Relaxed structures from a DFT study of an adlayer of TaCp on N-terminated ε-TaN(10-11)

They can include metastable forms and reference structures, such as a clean host or a free molecule. Learned potentials proposed many of the starting structures, and made any amorphous part.

A slab (C20H20N48Ta52), relaxed in rev-vdW-DF2 with the first 56 atoms held:
140
Lattice="10.7408 0 0 0 10.4199 0 0 0 27.5" pbc="T T F"
N 3.712 1.023 6
N 9.083 3.628 6
N 3.712 6.233 6
N 9.083 8.838 6
Ta 5.541 0 6.553
Ta 0.17 2.605 6.553
Ta 5.541 5.21 6.553
Ta 0.17 7.815 6.553
Ta 2.224 0 6.961
N 7.594 0.559 6.961
Ta 7.594 2.605 6.961
N 2.224 3.164 6.961
Ta 2.224 5.21 6.961
N 7.594 5.769 6.961
Ta 7.594 7.815 6.961
N 2.224 8.374 6.961
Ta 9.648 0 7.369
Ta 4.277 2.605 7.369
Ta 9.648 5.21 7.369
Ta 4.277 7.815 7.369
N 0.735 1.023 7.922
N 6.106 3.628 7.922
N 0.735 6.233 7.922
N 6.106 8.838 7.922
N 5.292 1.023 8.447
N 10.662 3.628 8.447
N 5.292 6.233 8.447
N 10.662 8.838 8.447
Ta 7.12 0 9
Ta 1.75 2.605 9
Ta 7.12 5.21 9
Ta 1.75 7.815 9
Ta 3.803 0 9.408
N 9.174 0.559 9.408
Ta 9.174 2.605 9.408
N 3.803 3.164 9.408
Ta 3.803 5.21 9.408
N 9.174 5.769 9.408
Ta 9.174 7.815 9.408
N 3.803 8.374 9.408
Ta 0.486 0 9.816
Ta 5.857 2.605 9.816
Ta 0.486 5.21 9.816
Ta 5.857 7.815 9.816
N 2.315 1.023 10.369
N 7.685 3.628 10.369
N 2.315 6.233 10.369
N 7.685 8.838 10.369
N 6.872 1.023 10.894
N 1.501 3.628 10.894
N 6.872 6.233 10.894
N 1.501 8.838 10.894
Ta 8.7 0 11.447
Ta 3.33 2.605 11.447
Ta 8.7 5.21 11.447
Ta 3.33 7.815 11.447
N 0.024 0.563 11.838
N 5.398 3.164 11.84
N 0.032 5.775 11.836
N 5.392 8.376 11.836
Ta 5.385 -0.001 11.864
Ta 0.021 2.602 11.87
Ta 5.396 5.203 11.867
Ta 0.02 7.818 11.876
Ta 7.451 2.598 12.278
Ta 2.091 5.201 12.268
Ta 7.452 7.803 12.254
Ta 2.078 10.408 12.27
N 3.885 1.009 12.808
N 9.259 3.614 12.811
N 3.898 6.22 12.807
N 9.254 8.835 12.801
N 3.069 3.613 13.341
N 8.447 6.214 13.338
N 3.051 8.81 13.345
N 8.422 0.994 13.358
Ta 10.282 0.011 13.866
Ta 4.918 2.62 13.878
Ta 10.296 5.224 13.863
Ta 4.915 7.822 13.868
N 6.969 8.36 14.23
N 1.611 0.593 14.296
Ta 1.544 2.611 14.296
N 6.984 3.209 14.319
Ta 6.916 5.236 14.31
N 1.634 5.814 14.285
Ta 1.526 7.824 14.317
Ta 6.9 10.385 14.321
Ta 9.1 2.584 14.701
Ta 3.746 5.193 14.702
Ta 9.067 7.803 14.694
Ta 3.719 10.391 14.688
N 5.362 1.069 15.294
N 0.045 3.695 15.282
N 5.441 6.318 15.273
N 10.732 8.897 15.345
Ta 6.639 2.34 16.168
Ta 1.244 5.047 16.157
Ta 6.662 7.768 16.194
Ta 1.191 10.26 16.178
H 3.208 2.219 16.847
H 2.83 7.672 16.869
H 9.681 2.822 16.994
H 4.296 5.4 17.074
C 8.618 2.752 17.257
H 7.926 4.896 17.254
C 3.219 5.492 17.267
C 2.5 6.747 17.337
H 4.208 10.14 17.252
C 2.703 1.404 17.364
C 3.189 0.058 17.465
C 7.769 3.879 17.598
H 8.496 0.599 17.896
C 8.036 1.578 17.899
H 8.866 9.094 17.919
C 1.417 1.463 17.968
H 0.781 2.342 18.014
C 2.459 4.535 18.071
C 1.293 6.533 18.063
C 7.944 8.545 18.089
H 6.335 10.108 18.067
H 8.708 6.453 18.236
C 7.861 7.133 18.238
H 0.507 7.271 18.212
C 6.621 9.071 18.171
C 2.212 9.733 18.235
C 6.663 3.377 18.344
H 2.815 3.558 18.37
C 6.494 6.794 18.439
C 5.722 7.982 18.393
C 1.131 0.19 18.545
H 4.647 8.049 18.532
C 6.862 1.99 18.582
C 1.293 5.198 18.559
H 6.098 5.8 18.597
H 2.341 8.729 18.617
H 5.807 3.936 18.712
H 0.244 10.361 19.125
H 6.188 1.365 19.163
H 0.51 4.755 19.173

A slab (C20H20N48Ta52), relaxed in rev-vdW-DF2 with the first 56 atoms held:
140
Lattice="10.7408 0 0 0 10.4199 0 0 0 27.5" pbc="T T F"
N 3.712 1.023 6
N 9.083 3.628 6
N 3.712 6.233 6
N 9.083 8.838 6
Ta 5.541 0 6.553
Ta 0.17 2.605 6.553
Ta 5.541 5.21 6.553
Ta 0.17 7.815 6.553
Ta 2.224 0 6.961
N 7.594 0.559 6.961
Ta 7.594 2.605 6.961
N 2.224 3.164 6.961
Ta 2.224 5.21 6.961
N 7.594 5.769 6.961
Ta 7.594 7.815 6.961
N 2.224 8.374 6.961
Ta 9.648 0 7.369
Ta 4.277 2.605 7.369
Ta 9.648 5.21 7.369
Ta 4.277 7.815 7.369
N 0.735 1.023 7.922
N 6.106 3.628 7.922
N 0.735 6.233 7.922
N 6.106 8.838 7.922
N 5.292 1.023 8.447
N 10.662 3.628 8.447
N 5.292 6.233 8.447
N 10.662 8.838 8.447
Ta 7.12 0 9
Ta 1.75 2.605 9
Ta 7.12 5.21 9
Ta 1.75 7.815 9
Ta 3.803 0 9.408
N 9.174 0.559 9.408
Ta 9.174 2.605 9.408
N 3.803 3.164 9.408
Ta 3.803 5.21 9.408
N 9.174 5.769 9.408
Ta 9.174 7.815 9.408
N 3.803 8.374 9.408
Ta 0.486 0 9.816
Ta 5.857 2.605 9.816
Ta 0.486 5.21 9.816
Ta 5.857 7.815 9.816
N 2.315 1.023 10.369
N 7.685 3.628 10.369
N 2.315 6.233 10.369
N 7.685 8.838 10.369
N 6.872 1.023 10.894
N 1.501 3.628 10.894
N 6.872 6.233 10.894
N 1.501 8.838 10.894
Ta 8.7 0 11.447
Ta 3.33 2.605 11.447
Ta 8.7 5.21 11.447
Ta 3.33 7.815 11.447
N 0.026 0.566 11.836
N 5.391 3.166 11.834
N 0.025 5.771 11.838
N 5.403 8.379 11.84
Ta 0.012 2.61 11.864
Ta 5.385 5.209 11.864
Ta 0.021 7.808 11.863
Ta 5.394 10.418 11.874
Ta 7.449 2.59 12.255
Ta 2.08 5.2 12.273
Ta 7.459 7.81 12.283
Ta 2.087 10.412 12.259
N 3.893 1.019 12.803
N 9.253 3.626 12.8
N 3.889 6.222 12.805
N 9.271 8.828 12.811
N 8.435 0.995 13.347
N 3.079 8.819 13.344
N 3.047 3.587 13.351
N 8.428 6.209 13.361
Ta 10.299 0.017 13.866
Ta 4.919 2.611 13.863
Ta 10.287 5.233 13.876
Ta 4.929 7.831 13.873
N 1.613 0.568 14.241
N 6.964 3.145 14.226
Ta 6.898 0.033 14.327
Ta 1.511 2.594 14.322
Ta 6.904 5.171 14.315
N 1.608 5.801 14.284
Ta 1.549 7.828 14.302
N 7 8.431 14.317
Ta 9.074 2.591 14.687
Ta 3.736 5.17 14.693
Ta 9.128 7.803 14.706
Ta 3.729 10.418 14.697
N 0.09 8.937 15.239
N 5.396 1.111 15.321
N 10.711 3.707 15.308
N 5.383 6.289 15.279
Ta 6.66 2.556 16.194
Ta 1.296 4.964 16.165
Ta 6.651 7.558 16.16
Ta 1.326 10.333 16.197
H 4.37 4.739 16.882
H 9.693 8.121 16.962
C 3.322 4.86 17.221
C 8.627 8.029 17.219
H 7.898 10.165 17.187
H 2.762 2.698 17.44
C 7.756 9.148 17.539
H 3.096 7.047 17.644
C 2.531 3.724 17.684
H 8.943 3.951 17.757
C 2.731 6.041 17.802
H 3.524 8.855 17.817
H 8.562 5.895 17.931
C 8.076 6.862 17.901
C 8.039 3.395 17.995
H 6.412 4.94 18.041
H 0.965 7.918 17.974
C 2.622 9.424 18.022
H 8.832 1.316 18.132
C 6.718 3.908 18.144
C 1.288 8.936 18.147
C 2.589 0.41 18.223
H 3.466 1.051 18.208
C 7.979 1.985 18.179
C 6.666 8.642 18.308
C 1.235 0.793 18.434
C 5.846 2.817 18.446
C 0.429 10.035 18.406
C 6.629 1.636 18.469
C 1.468 4.228 18.48
C 1.563 5.647 18.506
H 0.866 1.793 18.616
C 6.898 7.266 18.58
H 10.098 9.979 18.568
H 6.256 0.642 18.674
H 4.784 2.897 18.658
H 5.805 9.198 18.666
H 0.678 3.666 18.971
H 0.878 6.295 19.047
H 6.242 6.638 19.179

A slab (C25H25N48Ta53), relaxed in rev-vdW-DF2 with the first 56 atoms held:
151
Lattice="10.7408 0 0 0 10.4199 0 0 0 27.5" pbc="T T F"
N 3.712 1.023 6
N 9.083 3.628 6
N 3.712 6.233 6
N 9.083 8.838 6
Ta 5.541 0 6.553
Ta 0.17 2.605 6.553
Ta 5.541 5.21 6.553
Ta 0.17 7.815 6.553
Ta 2.224 0 6.961
N 7.594 0.559 6.961
Ta 7.594 2.605 6.961
N 2.224 3.164 6.961
Ta 2.224 5.21 6.961
N 7.594 5.769 6.961
Ta 7.594 7.815 6.961
N 2.224 8.374 6.961
Ta 9.648 0 7.369
Ta 4.277 2.605 7.369
Ta 9.648 5.21 7.369
Ta 4.277 7.815 7.369
N 0.735 1.023 7.922
N 6.106 3.628 7.922
N 0.735 6.233 7.922
N 6.106 8.838 7.922
N 5.292 1.023 8.447
N 10.662 3.628 8.447
N 5.292 6.233 8.447
N 10.662 8.838 8.447
Ta 7.12 0 9
Ta 1.75 2.605 9
Ta 7.12 5.21 9
Ta 1.75 7.815 9
Ta 3.803 0 9.408
N 9.174 0.559 9.408
Ta 9.174 2.605 9.408
N 3.803 3.164 9.408
Ta 3.803 5.21 9.408
N 9.174 5.769 9.408
Ta 9.174 7.815 9.408
N 3.803 8.374 9.408
Ta 0.486 0 9.816
Ta 5.857 2.605 9.816
Ta 0.486 5.21 9.816
Ta 5.857 7.815 9.816
N 2.315 1.023 10.369
N 7.685 3.628 10.369
N 2.315 6.233 10.369
N 7.685 8.838 10.369
N 6.872 1.023 10.894
N 1.501 3.628 10.894
N 6.872 6.233 10.894
N 1.501 8.838 10.894
Ta 8.7 0 11.447
Ta 3.33 2.605 11.447
Ta 8.7 5.21 11.447
Ta 3.33 7.815 11.447
N 0.024 0.561 11.836
N 5.404 3.168 11.843
N 0.027 5.777 11.839
N 5.388 8.373 11.835
Ta 0.027 2.601 11.864
Ta 5.395 5.21 11.878
Ta 0.016 7.82 11.879
Ta 5.381 10.416 11.852
Ta 7.459 2.607 12.278
Ta 2.086 5.205 12.265
Ta 7.444 7.797 12.257
Ta 2.071 10.404 12.276
N 3.888 1.022 12.789
N 9.277 3.626 12.796
N 3.894 6.237 12.805
N 9.25 8.836 12.806
N 8.426 1.015 13.305
N 3.098 3.62 13.344
N 8.447 6.197 13.355
N 3.028 8.791 13.378
Ta 10.273 0.012 13.881
Ta 4.958 2.628 13.888
Ta 10.316 5.205 13.867
Ta 4.922 7.825 13.867
N 1.619 5.793 14.241
N 6.961 8.323 14.233
N 1.575 0.581 14.286
Ta 1.594 2.616 14.318
Ta 6.91 5.251 14.33
Ta 6.982 10.366 14.323
N 7.038 3.197 14.375
Ta 1.434 7.834 14.381
Ta 3.748 10.391 14.648
Ta 9.154 2.566 14.693
Ta 3.739 5.213 14.698
Ta 9.053 7.814 14.704
N 5.44 1.067 15.269
N 0.111 3.682 15.266
N 5.436 6.33 15.284
N 10.643 8.955 15.479
Ta 6.703 2.264 16.193
Ta 1.255 5.204 16.195
Ta 6.656 7.884 16.253
Ta 1.253 10.381 16.269
Ta 8.935 10.213 16.477
H 4.416 9.874 16.556
C 3.389 10.167 16.938
C 8.93 2.329 17.094
H 0.396 2.07 17.225
H 4.454 3.525 17.221
H 6.801 4.77 17.163
H 2.727 8.065 17.264
C 10.221 1.484 17.362
H 3.406 1.954 17.361
H 9.066 3.337 17.521
C 3.035 0.973 17.615
C 2.61 9.101 17.555
C 7.904 1.43 17.831
C 5.256 3.341 17.944
C 6.522 4.019 17.908
H 9.585 5.637 17.941
H 0.624 7.612 17.854
C 10.641 5.527 18.143
C 0.865 6.577 18.074
H 6.917 1.754 18.236
H 5.282 5.916 18.302
C 2.147 5.999 18.319
C 5.887 6.815 18.337
C 0.585 4.324 18.445
H 7.973 6.035 18.417
H 3.104 6.505 18.368
C 7.301 6.873 18.359
C 5.4 8.134 18.351
C 7.693 8.238 18.428
H 4.364 8.431 18.393
C 6.496 9.027 18.409
C 1.97 4.603 18.521
H 6.379 10.099 18.491
C 2.097 0.651 18.614
C 9.949 0.677 18.553
H 0.124 3.357 18.608
H 8.718 8.557 18.604
C 1.863 9.667 18.615
C 8.593 0.623 18.785
H 2.764 3.901 18.757
H 10.65 0.157 19.181
C 5.134 2.748 19.231
C 7.125 3.859 19.187
H 1.617 1.377 19.266
H 1.233 9.116 19.308
H 8.112 4.209 19.488
H 8.117 0.073 19.59
H 4.315 2.12 19.573
C 6.274 3.089 19.986
H 6.487 2.754 21.001

A slab (C25H25N48Ta53), relaxed in rev-vdW-DF2 with the first 56 atoms held:
151
Lattice="10.7408 0 0 0 10.4199 0 0 0 27.5" pbc="T T F"
N 3.712 1.023 6
N 9.083 3.628 6
N 3.712 6.233 6
N 9.083 8.838 6
Ta 5.541 0 6.553
Ta 0.17 2.605 6.553
Ta 5.541 5.21 6.553
Ta 0.17 7.815 6.553
Ta 2.224 0 6.961
N 7.594 0.559 6.961
Ta 7.594 2.605 6.961
N 2.224 3.164 6.961
Ta 2.224 5.21 6.961
N 7.594 5.769 6.961
Ta 7.594 7.815 6.961
N 2.224 8.374 6.961
Ta 9.648 0 7.369
Ta 4.277 2.605 7.369
Ta 9.648 5.21 7.369
Ta 4.277 7.815 7.369
N 0.735 1.023 7.922
N 6.106 3.628 7.922
N 0.735 6.233 7.922
N 6.106 8.838 7.922
N 5.292 1.023 8.447
N 10.662 3.628 8.447
N 5.292 6.233 8.447
N 10.662 8.838 8.447
Ta 7.12 0 9
Ta 1.75 2.605 9
Ta 7.12 5.21 9
Ta 1.75 7.815 9
Ta 3.803 0 9.408
N 9.174 0.559 9.408
Ta 9.174 2.605 9.408
N 3.803 3.164 9.408
Ta 3.803 5.21 9.408
N 9.174 5.769 9.408
Ta 9.174 7.815 9.408
N 3.803 8.374 9.408
Ta 0.486 0 9.816
Ta 5.857 2.605 9.816
Ta 0.486 5.21 9.816
Ta 5.857 7.815 9.816
N 2.315 1.023 10.369
N 7.685 3.628 10.369
N 2.315 6.233 10.369
N 7.685 8.838 10.369
N 6.872 1.023 10.894
N 1.501 3.628 10.894
N 6.872 6.233 10.894
N 1.501 8.838 10.894
Ta 8.7 0 11.447
Ta 3.33 2.605 11.447
Ta 8.7 5.21 11.447
Ta 3.33 7.815 11.447
N 0.03 0.569 11.832
N 5.379 8.369 11.833
Ta 5.39 10.406 11.849
Ta 0.024 2.61 11.867
N 5.401 3.148 11.856
Ta 5.394 5.191 11.874
N 0.003 5.789 11.86
Ta 0.009 7.827 11.867
Ta 2.059 5.207 12.245
Ta 2.082 0.001 12.28
Ta 7.462 2.604 12.275
Ta 7.423 7.802 12.251
N 3.926 1.006 12.819
N 9.278 3.655 12.798
N 3.887 6.227 12.78
N 9.266 8.854 12.798
N 8.46 1.012 13.297
N 3.08 3.59 13.321
N 3.033 8.816 13.327
N 8.344 6.167 13.429
Ta 4.997 2.564 13.921
Ta 10.278 5.256 13.912
Ta 4.931 7.798 13.9
Ta 10.374 10.417 13.909
N 1.557 5.83 14.214
N 1.663 0.585 14.318
Ta 1.548 2.613 14.265
N 6.924 8.325 14.269
Ta 7.023 10.348 14.31
N 7.01 3.128 14.388
Ta 6.75 5.178 14.366
Ta 1.565 7.855 14.44
Ta 3.624 5.197 14.633
Ta 8.938 7.892 14.646
Ta 9.104 2.571 14.666
Ta 3.724 10.363 14.68
N 0.116 3.727 15.241
N 5.485 0.976 15.263
N 5.231 6.272 15.39
N 10.684 8.961 15.411
Ta 6.916 1.988 16.348
Ta 1.447 5.202 16.269
H 7.394 6.444 16.378
Ta 3.664 7.56 16.439
Ta 9.129 10.368 16.455
H 4.12 3.745 16.596
H 3.433 0.41 16.831
Ta 10.232 7.584 16.929
H 5.923 9.658 16.95
H 10.364 2.747 17.099
C 8.204 6.607 17.108
C 3.278 4.1 17.205
H 9.245 4.616 17.195
C 3.681 9.812 17.226
H 1.949 2.327 17.258
H 1.184 0.588 17.391
C 5.013 9.29 17.423
H 5.904 4.406 17.519
C 10.088 1.824 17.595
H 4.638 1.966 17.637
C 2.156 3.333 17.601
C 9.09 5.594 17.642
C 0.19 0.715 17.803
C 3.193 5.361 17.876
H 4.093 5.99 17.995
H 7.546 8.564 17.993
C 8.18 7.688 18.068
C 8.8 1.529 18.157
C 5.483 2.287 18.246
C 6.12 3.583 18.202
C 2.82 9.128 18.154
H 1.763 9.297 18.29
H 8.055 2.306 18.4
C 4.933 8.242 18.378
C 1.352 4.109 18.476
C 1.986 5.371 18.646
C 10.214 10.145 18.557
H 5.758 7.636 18.743
C 8.896 0.242 18.785
H 0.435 3.773 18.949
C 9.603 6.073 18.871
C 3.586 8.186 18.853
H 10.652 9.272 19.038
C 9.055 7.35 19.131
H 1.628 6.187 19.262
C 6.826 3.735 19.426
H 8.106 10.196 19.366
C 5.826 1.685 19.486
H 10.284 5.555 19.534
H 3.219 7.509 19.618
H 7.43 4.601 19.694
H 5.504 0.694 19.805
H 9.258 7.948 20.017
C 6.63 2.583 20.211
H 7.079 2.394 21.185

A slab (C25H25N48Ta53), relaxed in rev-vdW-DF2 with the first 56 atoms held:
151
Lattice="10.7408 0 0 0 10.4199 0 0 0 27.5" pbc="T T F"
N 3.712 1.023 6
N 9.083 3.628 6
N 3.712 6.233 6
N 9.083 8.838 6
Ta 5.541 0 6.553
Ta 0.17 2.605 6.553
Ta 5.541 5.21 6.553
Ta 0.17 7.815 6.553
Ta 2.224 0 6.961
N 7.594 0.559 6.961
Ta 7.594 2.605 6.961
N 2.224 3.164 6.961
Ta 2.224 5.21 6.961
N 7.594 5.769 6.961
Ta 7.594 7.815 6.961
N 2.224 8.374 6.961
Ta 9.648 0 7.369
Ta 4.277 2.605 7.369
Ta 9.648 5.21 7.369
Ta 4.277 7.815 7.369
N 0.735 1.023 7.922
N 6.106 3.628 7.922
N 0.735 6.233 7.922
N 6.106 8.838 7.922
N 5.292 1.023 8.447
N 10.662 3.628 8.447
N 5.292 6.233 8.447
N 10.662 8.838 8.447
Ta 7.12 0 9
Ta 1.75 2.605 9
Ta 7.12 5.21 9
Ta 1.75 7.815 9
Ta 3.803 0 9.408
N 9.174 0.559 9.408
Ta 9.174 2.605 9.408
N 3.803 3.164 9.408
Ta 3.803 5.21 9.408
N 9.174 5.769 9.408
Ta 9.174 7.815 9.408
N 3.803 8.374 9.408
Ta 0.486 0 9.816
Ta 5.857 2.605 9.816
Ta 0.486 5.21 9.816
Ta 5.857 7.815 9.816
N 2.315 1.023 10.369
N 7.685 3.628 10.369
N 2.315 6.233 10.369
N 7.685 8.838 10.369
N 6.872 1.023 10.894
N 1.501 3.628 10.894
N 6.872 6.233 10.894
N 1.501 8.838 10.894
Ta 8.7 0 11.447
Ta 3.33 2.605 11.447
Ta 8.7 5.21 11.447
Ta 3.33 7.815 11.447
N 0.03 0.576 11.834
N 5.383 8.381 11.82
Ta 5.386 10.417 11.849
Ta 0.017 2.614 11.876
N 5.402 3.146 11.867
Ta 5.393 5.188 11.868
N 0.004 5.777 11.867
Ta 0.017 7.817 11.868
Ta 7.428 7.808 12.232
Ta 2.079 0.006 12.279
Ta 7.463 2.607 12.289
Ta 2.055 5.201 12.259
N 3.915 1.005 12.823
N 9.269 3.648 12.816
N 3.886 6.222 12.785
N 9.274 8.858 12.775
N 8.479 1.022 13.313
N 3.067 3.59 13.331
N 3.032 8.812 13.317
N 8.342 6.17 13.382
Ta 4.975 2.571 13.932
Ta 10.271 5.242 13.926
Ta 4.944 7.799 13.865
Ta 10.364 10.405 13.908
N 6.922 8.378 14.201
N 1.654 0.59 14.32
Ta 1.542 2.62 14.301
Ta 6.774 5.193 14.343
N 1.569 5.783 14.268
Ta 7.025 10.389 14.288
N 6.991 3.143 14.398
Ta 1.583 7.83 14.438
Ta 3.647 5.187 14.635
Ta 8.941 7.862 14.616
Ta 9.084 2.557 14.716
Ta 3.724 10.341 14.671
N 5.466 0.943 15.253
N 0.099 3.729 15.275
N 5.271 6.26 15.352
N 10.683 8.899 15.366
H 7.359 7.3 15.972
Ta 1.375 5.3 16.345
Ta 6.835 2.011 16.366
Ta 3.745 7.529 16.381
H 6.14 9.474 16.593
Ta 9.356 10.343 16.605
H 1.589 10.281 16.718
H 0.494 2.317 16.839
C 8.1 7.269 16.816
Ta 10.274 7.561 16.892
H 3.726 0.268 16.996
H 8.305 5.06 17.067
H 4.069 2.944 17.242
C 5.329 9.083 17.192
H 5.96 4.832 17.322
C 4.016 9.666 17.31
C 0.822 0.194 17.411
C 0.222 1.466 17.445
C 8.32 6.041 17.539
H 7.801 9.377 17.657
C 5.021 2.85 17.759
C 6.047 3.836 17.755
C 8.305 8.359 17.76
H 2.178 2.82 18.026
H 10.343 3.748 18.137
C 5.4 7.982 18.083
C 1.858 3.843 18.186
H 6.213 7.28 18.207
C 0.512 4.305 18.294
C 0.117 9.764 18.327
C 9.925 1.449 18.42
C 5.508 1.713 18.445
C 7.174 3.289 18.432
C 2.73 4.95 18.412
C 3.342 8.954 18.361
H 3.813 4.909 18.452
H 4.97 0.797 18.649
H 8.101 3.803 18.646
C 0.564 5.699 18.574
H 9.309 2.28 18.718
C 1.92 6.074 18.679
H 0.457 8.797 18.725
C 6.849 1.963 18.834
C 4.202 7.938 18.827
H 2.37 9.207 18.761
C 8.467 6.356 18.904
C 9.84 0.153 18.952
H 10.519 6.315 18.994
H 2.214 7.055 18.995
C 8.545 7.755 19.046
H 7.46 1.294 19.428
H 4.008 7.227 19.624
H 8.642 5.644 19.71
H 9.154 10.255 19.73
H 8.69 8.271 19.992

A slab (C30H30N48Ta54), relaxed in rev-vdW-DF2 with the first 56 atoms held:
162
Lattice="10.7408 0 0 0 10.4199 0 0 0 27.5" pbc="T T F"
N 3.712 1.023 6
N 9.083 3.628 6
N 3.712 6.233 6
N 9.083 8.838 6
Ta 5.541 0 6.553
Ta 0.17 2.605 6.553
Ta 5.541 5.21 6.553
Ta 0.17 7.815 6.553
Ta 2.224 0 6.961
N 7.594 0.559 6.961
Ta 7.594 2.605 6.961
N 2.224 3.164 6.961
Ta 2.224 5.21 6.961
N 7.594 5.769 6.961
Ta 7.594 7.815 6.961
N 2.224 8.374 6.961
Ta 9.648 0 7.369
Ta 4.277 2.605 7.369
Ta 9.648 5.21 7.369
Ta 4.277 7.815 7.369
N 0.735 1.023 7.922
N 6.106 3.628 7.922
N 0.735 6.233 7.922
N 6.106 8.838 7.922
N 5.292 1.023 8.447
N 10.662 3.628 8.447
N 5.292 6.233 8.447
N 10.662 8.838 8.447
Ta 7.12 0 9
Ta 1.75 2.605 9
Ta 7.12 5.21 9
Ta 1.75 7.815 9
Ta 3.803 0 9.408
N 9.174 0.559 9.408
Ta 9.174 2.605 9.408
N 3.803 3.164 9.408
Ta 3.803 5.21 9.408
N 9.174 5.769 9.408
Ta 9.174 7.815 9.408
N 3.803 8.374 9.408
Ta 0.486 0 9.816
Ta 5.857 2.605 9.816
Ta 0.486 5.21 9.816
Ta 5.857 7.815 9.816
N 2.315 1.023 10.369
N 7.685 3.628 10.369
N 2.315 6.233 10.369
N 7.685 8.838 10.369
N 6.872 1.023 10.894
N 1.501 3.628 10.894
N 6.872 6.233 10.894
N 1.501 8.838 10.894
Ta 8.7 0 11.447
Ta 3.33 2.605 11.447
Ta 8.7 5.21 11.447
Ta 3.33 7.815 11.447
N 0.025 0.57 11.839
N 5.388 3.179 11.833
N 0.025 5.782 11.836
N 5.389 8.394 11.833
Ta 5.387 0.008 11.874
Ta 0.019 2.604 11.857
Ta 5.39 5.216 11.874
Ta 0.016 7.819 11.857
Ta 2.076 0 12.268
Ta 7.441 2.598 12.267
Ta 2.082 5.211 12.264
Ta 7.441 7.814 12.256
N 3.909 1.014 12.824
N 9.282 3.621 12.81
N 3.914 6.23 12.819
N 9.273 8.836 12.799
N 8.399 0.975 13.331
N 3.034 3.616 13.348
N 8.415 6.191 13.305
N 3.024 8.825 13.34
Ta 10.323 0.009 13.896
Ta 4.945 2.608 13.863
Ta 10.346 5.211 13.894
Ta 4.944 7.838 13.864
N 1.616 0.582 14.243
N 1.629 5.801 14.236
N 6.966 3.158 14.26
N 6.967 8.37 14.258
Ta 6.957 5.235 14.417
Ta 1.553 7.849 14.449
Ta 6.964 0.017 14.484
Ta 1.571 2.639 14.459
Ta 9.046 7.73 14.641
Ta 3.634 0.01 14.726
Ta 9.086 2.554 14.654
Ta 3.651 5.237 14.717
N 5.403 1.145 15.384
N 10.665 3.716 15.38
N 5.409 6.38 15.382
N 10.634 8.945 15.438
H 0.679 1.526 16.237
H 0.642 6.782 16.227
Ta 6.7 2.935 16.324
Ta 6.75 7.926 16.312
Ta 9.097 4.793 16.439
Ta 3.702 7.593 16.429
Ta 3.77 2.356 16.468
H 2.442 4.708 16.474
H 2.495 9.901 16.493
Ta 9.181 9.928 16.483
C 1.681 1.702 16.703
C 1.645 6.923 16.707
C 2.654 0.564 16.857
C 2.59 5.776 16.868
H 5.486 5.412 17.296
H 5.96 0.242 17.413
C 5.964 4.555 17.742
H 0.56 4.959 17.679
C 6.212 9.672 17.772
H 0.709 10.275 17.785
C 1.824 2.526 17.891
C 1.844 7.778 17.861
H 9.778 1.858 18.015
C 7.365 4.444 17.999
C 5.292 8.599 18
C 5.322 3.33 18.137
H 1.269 3.421 18.106
H 1.293 8.675 18.065
H 4.198 8.827 18.059
C 3.305 0.779 18.154
H 8.004 5.362 18.171
C 3.217 5.96 18.169
C 7.501 9.212 18.186
H 10.102 7.22 18.323
H 4.266 3.319 18.449
C 10.492 5.01 18.413
H 8.287 9.925 18.503
C 10.61 10.263 18.476
H 4.039 0.147 18.637
C 9.755 0.974 18.65
H 3.905 5.277 18.649
C 6.354 2.487 18.724
C 7.559 3.19 18.674
C 2.738 7.138 18.747
C 6.005 7.541 18.684
C 2.727 1.91 18.762
C 7.346 7.907 18.761
C 10.088 6.306 18.908
H 8.517 2.882 19.048
H 5.58 6.622 19.067
H 6.204 1.507 19.168
H 8.135 7.316 19.202
H 10.705 3.075 19.592
C 10.428 4.124 19.564
H 3.017 2.306 19.738
H 3.069 7.546 19.703
C 10.508 9.462 19.651
C 9.132 0.837 19.924
H 0.29 8.533 19.852
C 9.722 6.182 20.245
H 8.409 1.506 20.383
C 9.603 10.079 20.524
C 9.931 4.83 20.643
H 9.355 6.979 20.892
H 9.288 9.694 21.493
H 9.738 4.421 21.635
